Relaxed structures from a DFT study of a Si dangling bond (backed by three Si, a centre of the Pb family) near the interface of SiO2 on Si(111) (model 2)

They can include metastable forms and reference structures, such as a clean host or a free molecule. Learned potentials proposed many of the starting structures, and made any amorphous part.

A periodic cell (H7O168Si366, charge -1), relaxed in HSE06:
541
Lattice="11.5491 13.3358 0 -11.5491 13.3358 0 0.6041 -0.0856 30.1759" pbc="T T T"
Si -5.498 16.644 0.618
Si 2.224 3.241 0.818
Si 4.107 13.328 0.766
Si -7.433 13.378 0.769
Si 2.168 16.587 0.816
Si 4.044 6.624 0.867
Si 0.201 6.859 0.925
Si -5.574 9.902 0.863
Si 5.973 9.885 0.869
Si -11.499 13.35 0.88
Si 0.043 13.347 0.883
Si 4.001 19.999 0.858
Si 0.178 20.192 0.92
Si -1.701 3.319 0.955
Si -3.683 6.615 1.032
Si 2.016 9.957 1.004
Si -1.761 16.624 0.952
Si 6.023 16.631 1.013
Si -3.726 19.924 1.039
Si 2.006 23.313 1.002
Si -1.606 9.943 1.089
Si -1.614 23.26 1.088
Si 7.829 13.344 1.167
Si -3.73 13.389 1.173
Si 2.082 5.524 1.543
Si -9.447 12.278 1.492
Si 2.087 12.257 1.495
Si 2.065 18.866 1.546
Si 4.011 8.849 1.646
Si -7.544 8.878 1.645
Si -7.352 15.585 1.637
Si -1.707 18.897 1.625
Si 0.246 2.219 1.657
Si -1.683 5.576 1.654
Si -3.629 8.86 1.713
Si -5.636 12.143 1.7
Si 5.913 12.126 1.709
Si 4.073 15.512 1.685
Si 0.205 15.554 1.66
Si -5.634 18.74 1.699
Si 5.914 18.868 1.72
Si -3.633 22.172 1.712
Si -1.784 12.193 1.781
Si 9.782 12.176 1.779
Si -3.732 15.642 1.823
Si 7.938 15.58 1.861
Si 0.222 8.892 2.089
Si 0.223 22.225 2.086
Si -9.449 12.234 3.922
Si 2.101 12.227 3.926
Si 0.209 2.202 4.027
Si -1.713 5.547 4.031
Si 2.102 5.518 3.954
Si -7.524 8.879 4.021
Si 4.03 8.87 4.021
Si -7.5 15.523 3.995
Si 0.199 15.538 4.028
Si 4.04 15.516 4.044
Si -5.62 18.876 4.039
Si -1.726 18.878 4.009
Si 2.091 18.858 3.957
Si -3.654 8.88 4.07
Si -5.627 12.177 4.054
Si -1.75 12.201 4.115
Si 5.922 12.166 4.062
Si 9.798 12.195 4.114
Si -3.66 15.561 4.135
Si 5.931 18.878 4.067
Si -3.659 22.209 4.069
Si 7.896 15.557 4.173
Si 0.195 22.203 4.348
Si 0.202 8.867 4.35
Si 0.2 4.422 4.816
Si -5.598 7.773 4.827
Si 5.951 7.759 4.828
Si -7.562 11.101 4.809
Si 3.985 11.091 4.813
Si -9.419 14.421 4.807
Si -5.597 14.416 4.834
Si 2.111 14.413 4.816
Si 5.954 14.402 4.845
Si -7.531 17.745 4.805
Si -3.671 17.798 4.843
Si 0.186 17.76 4.812
Si 4.007 17.753 4.811
Si -3.661 4.466 4.853
Si -1.766 7.738 4.909
Si 2.157 7.708 4.866
Si -3.688 11.095 4.854
Si 0.207 11.146 4.878
Si 7.864 11.086 4.857
Si -1.727 14.438 4.857
Si 9.839 14.43 4.863
Si 2.154 21.05 4.865
Si -1.77 21.065 4.902
Si 0.212 24.482 4.875
Si -3.664 4.447 7.205
Si 0.196 4.415 7.178
Si -1.76 7.743 7.246
Si 2.139 7.731 7.21
Si -5.599 7.768 7.189
Si 5.951 7.768 7.188
Si -7.535 11.099 7.172
Si -3.674 11.093 7.198
Si 0.201 11.126 7.219
Si 4.015 11.096 7.175
Si 7.875 11.09 7.2
Si -9.434 14.409 7.177
Si -5.598 14.411 7.185
Si -1.728 14.424 7.207
Si 2.113 14.408 7.185
Si 5.952 14.408 7.197
Si 9.824 14.422 7.213
Si -7.527 17.753 7.17
Si -3.665 17.783 7.194
Si 0.191 17.752 7.175
Si 4.021 17.755 7.178
Si -1.763 21.076 7.241
Si 2.136 21.068 7.21
Si 0.199 24.461 7.217
Si -5.592 16.643 7.948
Si -1.737 3.316 7.967
Si 2.115 3.292 7.969
Si 0.194 6.635 7.969
Si 4.049 6.632 7.992
Si -3.692 6.656 8.016
Si -5.605 9.993 7.964
Si -1.736 9.992 7.964
Si 2.111 9.973 7.965
Si 5.945 9.99 7.968
Si -11.353 13.328 8.017
Si -7.514 13.309 7.995
Si -3.668 13.314 7.976
Si 0.191 13.328 8.018
Si 4.033 13.306 7.998
Si 7.884 13.31 7.98
Si 2.109 16.629 7.968
Si 5.956 16.643 7.952
Si -1.742 16.652 7.965
Si -3.694 19.988 8.014
Si 0.191 19.971 7.967
Si 4.047 19.972 7.993
Si -1.735 23.324 7.963
Si 2.112 23.311 7.963
Si -1.738 3.304 10.32
Si 2.118 3.283 10.328
Si 0.193 6.637 10.318
Si 4.032 6.65 10.34
Si -5.589 9.994 10.319
Si -1.734 9.99 10.319
Si 2.116 9.987 10.311
Si 5.961 9.995 10.322
Si -3.673 13.305 10.333
Si 7.876 13.304 10.336
Si -5.587 16.639 10.309
Si -1.739 16.64 10.318
Si 2.117 16.619 10.328
Si 5.961 16.639 10.313
Si 0.191 19.972 10.317
Si 4.031 19.987 10.341
Si -1.734 23.324 10.317
Si 2.115 23.323 10.309
Si -3.691 6.652 10.36
Si -7.506 13.306 10.361
Si 0.185 13.312 10.364
Si 4.043 13.305 10.364
Si 11.734 13.311 10.363
Si -3.691 19.987 10.358
Si 0.182 2.194 11.126
Si -1.746 5.533 11.074
Si 2.114 5.506 11.091
Si -7.511 8.896 11.1
Si -3.662 8.889 11.106
Si 0.196 8.871 11.078
Si 4.039 8.894 11.1
Si 7.888 8.888 11.107
Si -9.436 12.198 11.131
Si -1.753 12.205 11.131
Si 2.113 12.197 11.133
Si 9.798 12.203 11.131
Si -7.494 15.533 11.138
Si -3.663 15.525 11.107
Si 0.18 15.531 11.126
Si 4.054 15.533 11.139
Si 7.887 15.524 11.108
Si 2.112 18.842 11.091
Si -5.617 18.853 11.113
Si -1.747 18.868 11.074
Si 5.932 18.854 11.114
Si 0.196 22.206 11.077
Si -5.583 12.193 11.166
Si 5.966 12.193 11.17
Si -1.754 5.53 13.41
Si 2.107 5.491 13.436
Si 0.212 8.874 13.42
Si 4.042 8.926 13.448
Si 2.106 18.826 13.436
Si -1.754 18.865 13.409
Si 0.212 22.209 13.419
Si 4.042 22.262 13.447
Si 0.178 2.182 13.478
Si -3.648 8.883 13.459
Si 7.902 8.883 13.459
Si -9.443 12.205 13.486
Si -5.574 12.18 13.548
Si -1.764 12.204 13.491
Si 2.106 12.205 13.488
Si 9.785 12.203 13.491
Si -7.474 15.532 13.508
Si -3.655 15.519 13.464
Si 0.178 15.518 13.479
Si 4.075 15.532 13.509
Si 7.894 15.518 13.466
Si -5.644 18.855 13.455
Si 5.904 18.855 13.455
Si 5.976 12.18 13.55
Si 2.15 7.729 14.133
Si 2.15 21.065 14.133
Si 0.153 4.41 14.2
Si -5.599 7.765 14.155
Si -1.706 7.753 14.168
Si 5.951 7.765 14.156
Si 0.164 11.093 14.234
Si -9.417 14.435 14.237
Si 2.132 14.435 14.238
Si 0.152 17.745 14.201
Si -3.694 17.764 14.16
Si 7.855 17.764 14.159
Si -1.706 21.089 14.168
Si 0.164 24.428 14.233
Si 4.002 4.409 14.335
Si -5.548 14.403 14.321
Si -1.742 14.42 14.315
Si 6.001 14.403 14.323
Si 9.807 14.42 14.315
Si 4.002 17.745 14.335
Si -7.536 11.137 14.356
Si -3.64 11.066 14.365
Si 4.013 11.136 14.358
Si 7.91 11.065 14.366
Si 2.202 7.697 16.447
Si 2.202 21.032 16.447
Si 0.11 4.401 16.534
Si -1.636 7.724 16.495
Si -5.586 7.786 16.474
Si 5.963 7.786 16.475
Si 0.11 17.736 16.536
Si -3.742 17.793 16.478
Si 7.807 17.793 16.477
Si -1.636 21.059 16.495
Si 0.153 11.084 16.581
Si -9.403 14.448 16.583
Si 2.147 14.447 16.585
Si 0.154 24.419 16.58
Si 3.974 4.388 16.733
Si -5.478 14.395 16.697
Si -1.748 14.418 16.703
Si 6.071 14.396 16.699
Si 9.801 14.417 16.702
Si 3.974 17.723 16.733
Si -3.598 10.999 16.761
Si 7.952 10.999 16.762
Si -7.557 11.185 16.759
Si 3.992 11.185 16.761
Si -3.632 6.697 17.164
Si 2.043 9.887 17.246
Si -3.632 20.033 17.165
Si 2.043 23.222 17.245
Si -1.878 3.377 17.348
Si 0.299 6.606 17.255
Si -5.631 9.97 17.346
Si 5.919 9.971 17.346
Si 0.299 19.941 17.256
Si 1.956 3.295 17.424
Si 4.118 6.657 17.387
Si 0.245 13.325 17.357
Si 11.794 13.325 17.357
Si -5.579 16.649 17.385
Si 1.956 16.631 17.425
Si 5.971 16.649 17.386
Si -1.879 16.713 17.351
Si 4.118 19.992 17.387
Si -1.637 9.837 17.504
Si -7.465 13.5 17.543
Si 4.084 13.499 17.544
Si -1.636 23.173 17.504
Si -3.591 13.203 17.591
Si 7.958 13.203 17.592
O -3.651 6.778 18.796
O 1.698 9.526 18.828
O -3.65 20.115 18.797
O 1.698 22.86 18.828
H -5.464 16.71 18.871
H 6.088 16.712 18.871
O 0.355 0.057 19.001
O 1.63 3.228 19.044
O -2.155 3.614 18.965
O 4.249 6.825 19.03
O 0.357 13.394 19.001
O 1.632 16.564 19.046
O -2.156 16.951 18.968
O 4.25 20.157 19.031
O -7.375 13.997 19.133
O 4.175 13.994 19.135
Si 0.551 6.663 19.582
Si -5.97 9.767 19.632
Si 5.58 9.768 19.633
Si 0.551 19.998 19.582
Si -1.377 9.117 19.799
Si -1.375 22.453 19.798
O -7.547 9.82 19.973
O 4.003 9.821 19.973
O -9.409 11.726 19.984
O 2.143 11.727 19.984
Si -3.291 13.276 19.983
Si 8.258 13.276 19.984
Si -3.943 7.602 20.131
O -0.56 7.737 20.053
Si 2.429 10.144 20.136
O -2.469 14.634 20.137
O 9.08 14.634 20.137
Si -3.941 20.939 20.132
O -0.559 21.073 20.053
Si 2.428 23.479 20.136
O 0.306 5.19 20.235
O 1.976 7.163 20.185
O -5.358 8.368 20.163
O 6.193 8.369 20.164
O 0.307 18.525 20.236
O 1.977 20.497 20.185
Si -10.365 12.977 20.317
Si 1.185 12.977 20.317
Si -2.035 2.814 20.361
Si 0.824 3.652 20.383
O -2.863 8.783 20.353
O -5.264 10.973 20.445
O 6.286 10.974 20.447
Si -2.035 16.149 20.364
Si 0.824 16.987 20.384
O -2.862 22.122 20.352
Si 3.497 6.699 20.454
Si 3.497 20.032 20.454
O -0.469 2.763 20.734
O -2.418 12.118 20.727
O 9.131 12.118 20.727
Si -7.734 14.023 20.721
Si 3.816 14.022 20.724
O -0.468 16.097 20.734
O -0.687 10.228 20.757
O -0.685 23.565 20.755
O 3.552 5.145 20.879
O -4.659 13.416 20.859
O 6.891 13.417 20.861
O -9.344 14.101 20.854
O 2.206 14.101 20.856
O 3.551 18.477 20.879
O -3.954 6.457 21.249
O -7.143 12.646 21.332
O 4.407 12.646 21.337
O -3.948 19.797 21.252
H 1.94 9.628 21.408
Si -5.595 12.217 21.412
Si 5.957 12.217 21.415
H 1.939 22.962 21.408
Si -1.111 11.589 21.519
Si 10.438 11.588 21.519
O 0.107 12.642 21.455
O -2.979 16.766 21.514
O 8.568 16.768 21.508
O 0.106 25.979 21.456
O 1.805 3.416 21.645
O -7.088 15.198 21.629
O 4.461 15.198 21.631
O 1.804 16.75 21.647
O 4.082 7.487 21.737
O 4.083 20.817 21.739
Si 2.833 4.524 22.188
Si 2.831 17.858 22.189
O 1.866 5.668 22.845
O 1.866 19.002 22.848
Si -3.965 6.459 22.85
O -5.303 11.867 22.949
Si -3.965 19.798 22.854
O -6.473 9.489 23.02
O 5.076 9.495 23.021
O 6.252 11.868 22.953
Si -3.625 16.788 23
Si 7.925 16.787 22.995
Si 4.819 7.9 23.108
O -1.311 11.301 23.086
O 10.237 11.298 23.086
Si -6.676 15.867 23.059
Si 4.873 15.868 23.058
O -5.062 16.041 23.054
O 6.488 16.043 23.052
O -7.556 17.248 23.134
O 3.993 17.248 23.135
Si 4.82 21.231 23.108
O -5.318 7.16 23.349
O -2.631 7.23 23.298
O 6.23 7.165 23.347
O -2.63 20.565 23.306
O -3.934 18.306 23.423
O 7.621 18.305 23.423
O -0.515 4.552 23.66
O -0.513 17.889 23.674
Si 0.669 5.639 23.931
Si -5.649 10.592 23.87
Si 5.902 10.594 23.873
Si 0.671 18.976 23.937
O -2.513 16.205 24.041
O 9.038 16.199 24.032
O -0.11 7.068 24.132
O -0.104 20.407 24.134
O -4.229 9.96 24.283
O 7.319 9.958 24.292
O 3.926 7.545 24.413
O -7.059 15.035 24.39
O 4.496 15.04 24.394
O 3.931 20.873 24.416
Si -1.659 7.401 24.561
Si -0.859 11.574 24.617
Si -1.655 20.733 24.568
Si -0.861 24.908 24.616
O 0.026 2.242 24.713
Si -1.097 3.389 24.65
O 0.021 15.578 24.721
Si -1.1 16.728 24.664
O -0.188 13.03 24.782
O 11.352 13.031 24.781
O -1.956 8.871 25.136
O -6.573 11.051 25.104
O 4.977 11.058 25.107
O -1.955 22.203 25.144
O 0.245 10.51 25.155
O 0.247 23.85 25.157
O 1.444 5.124 25.251
O -9.312 14.13 25.282
O 2.24 14.144 25.288
O 1.456 18.465 25.255
Si 0.624 0.933 25.436
Si -3.098 9.979 25.422
Si 8.452 9.976 25.429
Si 0.623 14.271 25.441
O -2.251 11.368 25.452
O 9.298 11.366 25.454
O -2.114 6.39 25.73
O -2.102 19.717 25.732
Si -7.861 14.712 25.765
Si 3.692 14.719 25.767
Si 3.903 7.539 26.034
Si 3.911 20.872 26.037
O -1.321 3.979 26.159
O 2.576 10.798 26.238
O -1.319 17.311 26.176
O 2.579 24.124 26.241
Si -7.39 10.541 26.408
Si 4.155 10.544 26.406
O 2.402 7.19 26.522
O 2.414 20.525 26.532
O -7.161 8.962 26.601
O 4.376 8.967 26.6
Si 1.021 10.547 26.579
Si 1.022 23.884 26.58
Si 1.584 5.812 26.703
O 4.896 6.455 26.679
O -6.939 13.715 26.653
O 4.611 13.724 26.66
O -8.131 16.001 26.701
O 3.439 16.012 26.706
Si 1.587 19.151 26.708
O 4.907 19.784 26.683
Si -1.38 5.46 26.817
O -3.95 9.731 26.775
O 7.603 9.734 26.785
Si -1.38 18.794 26.837
O 0.326 1.017 27.021
O 0.331 14.35 27.026
O 0.07 6.055 27.183
O 0.077 19.389 27.189
O 0.459 11.775 27.446
O 0.463 25.114 27.448
O 0.76 9.204 27.455
O 0.757 22.541 27.454
O -4.585 12.788 27.602
O 6.962 12.795 27.603
O 2.343 4.834 27.708
O -6.801 11.339 27.672
O 4.741 11.343 27.674
O -1.818 13.093 27.688
O 9.73 13.095 27.691
O 2.354 18.177 27.715
Si -6.212 12.843 27.816
Si 5.336 12.843 27.815
Si 11.33 13.151 27.949
Si 3.414 3.653 27.973
Si -0.22 13.147 27.951
Si 3.413 16.991 27.982
Si 5.323 5.881 28.132
O -6.662 17.654 28.128
Si 5.316 19.223 28.142
O -2.203 5.526 28.204
O 4.887 17.656 28.175
O -2.202 18.879 28.213
O -4.656 6.104 28.311
O -4.653 19.473 28.266
Si -3.672 9.596 28.361
Si 7.877 9.596 28.372
Si -3.17 12.563 28.39
Si 8.378 12.565 28.39
O -2.907 8.16 28.493
O -2.903 21.505 28.518
O -2.908 10.982 28.737
O 8.636 10.989 28.748
Si -3.233 6.601 28.899
Si -3.242 19.936 28.906
H -1.694 3.777 29.037
H -1.877 16.779 29.015
Si 0.798 8.956 29.056
Si 0.796 22.293 29.055
O 2.948 2.947 29.347
O -6.611 13.358 29.295
O 4.945 13.364 29.299
O 4.596 6.617 29.379
O -4.942 9.576 29.377
O 6.601 9.586 29.381
O 2.944 16.278 29.352
O 4.584 19.979 29.373
O -1.147 3.125 29.486
O 0.789 7.387 29.534
O 0.265 13.359 29.461
O 11.805 13.373 29.461
O -1.133 16.388 29.482
O 0.795 20.724 29.532
O 2.181 9.644 29.589
O 2.176 22.988 29.588
O -0.514 9.694 29.683
O -3.277 13.43 29.723
O 8.261 13.44 29.724
H 6.735 16.511 29.705
O -0.517 23.026 29.683
